Relaxed surfaces of WB (I41/amd)

Miller indices refer to the conventional cell with roughly a = 3.1 Å, c = 16.9 Å. A slab's termination, or an adsorbate's site, needn't be the most stable one. Unless it was free, the lattice is the bulk crystal's, which may come from another functional.

A (001) slab (4 B and 4 W atoms), relaxed in RPBE:
8
Lattice="3.1561 0 0 0 3.1561 0 0 0 22.1995" pbc="T T F"
B 0 2.367 7.594
W 1.578 0.789 8.033
W 0 2.367 9.894
B 1.578 0.789 10.544
B 1.578 2.367 11.656
W 0 0.789 12.305
W 1.578 2.367 14.166
B 0 0.789 14.606

A (001) slab with CO added as an adsorbate (16 B, 1 C, 1 O and 16 W atoms), relaxed in RPBE with the first 16 atoms held:
34
Lattice="6.3122 0 0 0 6.3122 0 0 0 22.1995" pbc="T T F"
B 0 2.367 6.344
B 3.156 2.367 6.344
B 0 5.523 6.344
B 3.156 5.523 6.344
W 1.578 0.789 6.783
W 4.734 0.789 6.783
W 1.578 3.945 6.783
W 4.734 3.945 6.783
W 0 2.367 8.644
W 3.156 2.367 8.644
W 0 5.523 8.644
W 3.156 5.523 8.644
B 1.578 0.789 9.294
B 4.734 0.789 9.294
B 1.578 3.945 9.294
B 4.734 3.945 9.294
B 1.578 2.367 10.36
B 4.734 2.367 10.391
B 1.578 5.523 10.414
B 4.734 5.523 10.432
W 0.015 0.821 11.059
W 3.141 0.821 11.059
W 0.015 3.913 11.059
W 3.141 3.913 11.059
W 4.734 2.367 12.889
W 1.578 5.523 12.883
W 4.734 5.523 12.935
W 1.578 2.367 13.121
B 3.172 0.771 13.363
B 6.296 0.771 13.363
B 3.173 3.963 13.363
B 6.296 3.963 13.363
C 1.578 2.367 15.148
O 1.578 2.367 16.304
